Relaxed point defects in Ga2AsTe (P-3m1)

Each is one defect in a periodic cell, named by the atoms that it adds and removes. Nearby atoms may have rearranged, and its site needn't be the most stable one. Unless it was free, the lattice is the bulk crystal's, which may come from another functional.

Te in place of one As atom (As31Ga64Te33, charge +1), relaxed in r2SCAN+rVV10:
128
Lattice="0 0 14.9744 16.1694 0 0 8.0847 14.0031 0" pbc="T T T"
Ga 6.088 3.505 1.226
Ga 10.08 3.503 1.225
Ga 2.217 3.609 1.16
Ga 13.95 3.607 1.159
Ga 4.059 7.019 1.225
Ga 8.084 7.001 1.231
Ga 12.11 7.019 1.226
Ga 16.168 7.013 1.226
Ga 6.054 10.478 1.226
Ga 10.114 10.479 1.226
Ga 14.151 10.501 1.227
Ga 18.185 10.5 1.227
Ga 8.082 13.779 1.159
Ga 12.142 13.991 1.224
Ga 16.167 13.996 1.227
Ga 20.192 13.99 1.224
As 4.084 2.318 2.102
As 8.083 2.323 2.093
As 12.081 2.317 2.102
Te 16.168 2.335 2.106
As 6.064 5.834 2.089
As 10.101 5.833 2.087
As 14.133 5.872 2.102
As 18.201 5.873 2.101
As 8.083 9.333 2.088
As 12.131 9.336 2.092
As 16.166 9.336 2.096
As 20.203 9.336 2.092
As 10.134 12.805 2.102
As 14.151 12.828 2.096
As 18.18 12.827 2.096
As 22.198 12.805 2.101
Ga 4.058 2.333 4.491
Ga 8.08 2.32 4.483
Ga 12.106 2.328 4.491
Ga 6.068 5.828 4.478
Ga 10.094 5.826 4.477
Ga 14.125 5.83 4.491
Ga 18.204 5.834 4.49
Ga 8.081 9.318 4.478
Ga 12.121 9.322 4.482
Ga 16.164 9.326 4.484
Ga 20.211 9.322 4.483
Ga 10.101 12.807 4.491
Ga 14.148 12.821 4.484
Ga 18.183 12.819 4.484
Ga 22.231 12.804 4.491
Ga 16.165 2.32 4.7
Te 6.065 1.151 5.746
Te 10.096 1.151 5.744
Te 4.045 4.662 5.747
Te 8.082 4.656 5.739
Te 12.114 4.657 5.747
Te 6.062 8.159 5.742
Te 10.102 8.158 5.739
Te 14.142 8.163 5.744
Te 18.188 8.165 5.745
Te 8.083 11.653 5.749
Te 12.128 11.655 5.741
Te 16.166 11.658 5.748
Te 20.205 11.654 5.743
Te 2.064 1.133 5.78
Te 14.101 1.129 5.781
Te 16.166 4.706 5.778
Te 6.071 5.848 9.238
Te 10.104 5.849 9.237
Te 8.087 9.341 9.238
Te 4.046 2.345 9.254
Te 8.087 2.344 9.252
Te 12.129 2.344 9.255
Te 16.171 2.343 9.255
Te 14.153 5.847 9.255
Te 18.191 5.845 9.254
Te 12.13 9.349 9.253
Te 16.17 9.344 9.258
Te 20.212 9.346 9.252
Te 10.11 12.849 9.254
Te 14.15 12.848 9.256
Te 18.193 12.847 9.257
Te 22.232 12.848 9.255
Ga 2.025 1.18 10.507
Ga 6.068 1.179 10.511
Ga 10.106 1.179 10.511
Ga 14.15 1.179 10.507
Ga 4.055 4.686 10.493
Ga 8.088 4.682 10.502
Ga 12.121 4.686 10.493
Ga 16.172 4.679 10.51
Ga 6.066 8.181 10.501
Ga 10.107 8.181 10.502
Ga 14.148 8.181 10.512
Ga 18.193 8.18 10.512
Ga 8.087 11.672 10.492
Ga 12.13 11.682 10.511
Ga 16.171 11.681 10.51
Ga 20.212 11.68 10.511
As 2.028 1.166 12.901
As 6.065 1.17 12.901
As 10.105 1.169 12.901
As 14.143 1.164 12.901
As 4.062 4.678 12.88
As 8.086 4.675 12.892
As 12.11 4.678 12.879
As 16.17 4.673 12.903
As 6.068 8.168 12.891
As 10.103 8.168 12.891
As 14.147 8.168 12.902
As 18.192 8.167 12.901
As 8.085 11.651 12.879
As 12.127 11.669 12.901
As 16.17 11.67 12.901
As 20.212 11.668 12.902
Ga 2.038 3.51 13.701
Ga 10.099 3.502 13.75
Ga 14.13 3.509 13.7
Ga 4.047 7.007 13.75
Ga 8.084 13.986 13.7
Ga 6.071 3.503 13.751
Ga 8.084 7.003 13.755
Ga 12.121 7.006 13.751
Ga 16.168 7.009 13.755
Ga 6.061 10.496 13.751
Ga 10.107 10.497 13.751
Ga 14.149 10.502 13.753
Ga 18.188 10.502 13.753
Ga 12.135 13.999 13.753
Ga 16.169 14.001 13.754
Ga 20.203 13.998 13.753

As in place of one Te atom (As33Ga64Te31, charge -1), relaxed in r2SCAN+rVV10:
128
Lattice="0 0 14.9744 16.1694 0 0 8.0847 14.0031 0" pbc="T T T"
Ga 0.023 0.013 1.229
Ga 4.017 0.013 1.227
Ga 2.019 3.477 1.225
Ga 6.042 3.49 1.23
Ga 10.105 3.494 1.224
Ga 14.166 3.491 1.232
Ga 8.078 7.002 1.227
Ga 12.13 7.004 1.227
Ga 16.173 6.997 1.224
Ga 20.203 6.996 1.223
Ga 10.104 10.52 1.232
Ga 14.145 10.51 1.222
Ga 18.19 10.502 1.224
Ga 22.233 10.509 1.222
Ga 16.16 14.001 1.224
Ga 20.219 14 1.224
As 4.038 2.333 2.111
As 8.08 2.333 2.075
As 12.133 2.332 2.077
As 16.172 2.334 2.112
As 6.058 5.829 2.077
As 10.106 5.832 2.072
As 14.152 5.831 2.077
As 18.189 5.82 2.08
As 8.085 9.337 2.077
As 12.127 9.339 2.077
As 16.168 9.335 2.074
As 20.214 9.333 2.073
As 10.107 12.834 2.112
As 14.135 12.842 2.079
As 18.191 12.837 2.074
As 22.247 12.842 2.079
Ga 3.839 2.222 4.511
Ga 16.368 2.222 4.513
Ga 8.048 2.314 4.467
Ga 12.165 2.311 4.47
Ga 6.024 5.814 4.468
Ga 10.106 5.839 4.465
Ga 14.18 5.815 4.469
Ga 18.188 5.816 4.474
Ga 16.171 9.341 4.465
Ga 20.207 9.338 4.465
Ga 8.085 9.382 4.468
Ga 12.125 9.383 4.469
Ga 14.129 12.849 4.473
Ga 18.192 12.834 4.465
Ga 22.257 12.849 4.474
Ga 10.105 13.066 4.512
As 2.021 1.166 5.724
Te 6.021 1.175 5.709
Te 10.106 1.169 5.709
Te 14.193 1.174 5.714
Te 4.024 4.634 5.714
Te 16.184 4.634 5.713
Te 8.077 4.665 5.706
Te 12.133 4.663 5.708
Te 6.065 8.171 5.708
Te 10.107 8.182 5.71
Te 14.146 8.171 5.708
Te 18.189 8.168 5.715
Te 8.115 11.705 5.716
Te 12.101 11.707 5.714
Te 16.167 11.675 5.715
Te 20.219 11.674 5.713
Te 4.036 2.326 9.22
Te 8.078 2.329 9.238
Te 12.129 2.328 9.235
Te 16.173 2.326 9.22
Te 6.062 5.827 9.234
Te 14.147 5.826 9.236
Te 18.188 5.826 9.237
Te 8.085 9.333 9.236
Te 12.124 9.334 9.236
Te 16.165 9.33 9.245
Te 20.213 9.33 9.245
Te 10.104 12.84 9.22
Te 14.143 12.834 9.231
Te 18.188 12.835 9.245
Te 22.238 12.835 9.233
Te 10.106 5.833 9.256
Ga 2.021 1.164 10.492
Ga 6.05 1.166 10.495
Ga 10.105 1.171 10.499
Ga 14.16 1.167 10.495
Ga 4.041 4.652 10.494
Ga 8.079 4.661 10.504
Ga 12.133 4.658 10.505
Ga 16.17 4.651 10.495
Ga 6.07 8.16 10.498
Ga 10.106 8.176 10.506
Ga 14.141 8.161 10.498
Ga 18.19 8.157 10.501
Ga 8.094 11.674 10.494
Ga 12.117 11.675 10.493
Ga 16.159 11.671 10.5
Ga 20.221 11.672 10.499
As 2.02 1.168 12.882
As 6.058 1.167 12.885
As 10.105 1.169 12.889
As 14.153 1.168 12.885
As 4.04 4.665 12.884
As 8.079 4.666 12.893
As 12.131 4.666 12.894
As 16.171 4.666 12.885
As 6.065 8.167 12.889
As 10.105 8.174 12.896
As 14.144 8.167 12.889
As 18.189 8.167 12.892
As 8.086 11.675 12.884
As 12.123 11.674 12.883
As 16.166 11.672 12.891
As 20.213 11.671 12.89
Ga 8.082 0.004 13.748
Ga 12.132 0.004 13.747
Ga 10.107 3.503 13.748
Ga 4.045 6.997 13.747
Ga 16.167 6.997 13.747
Ga 6.07 10.502 13.746
Ga 14.143 10.503 13.745
Ga 18.191 10.503 13.747
Ga 0.004 0.001 13.756
Ga 4.04 0.001 13.754
Ga 2.022 3.498 13.752
Ga 6.058 3.497 13.754
Ga 14.156 3.497 13.756
Ga 8.088 6.999 13.751
Ga 12.125 7 13.751
Ga 10.106 10.51 13.755
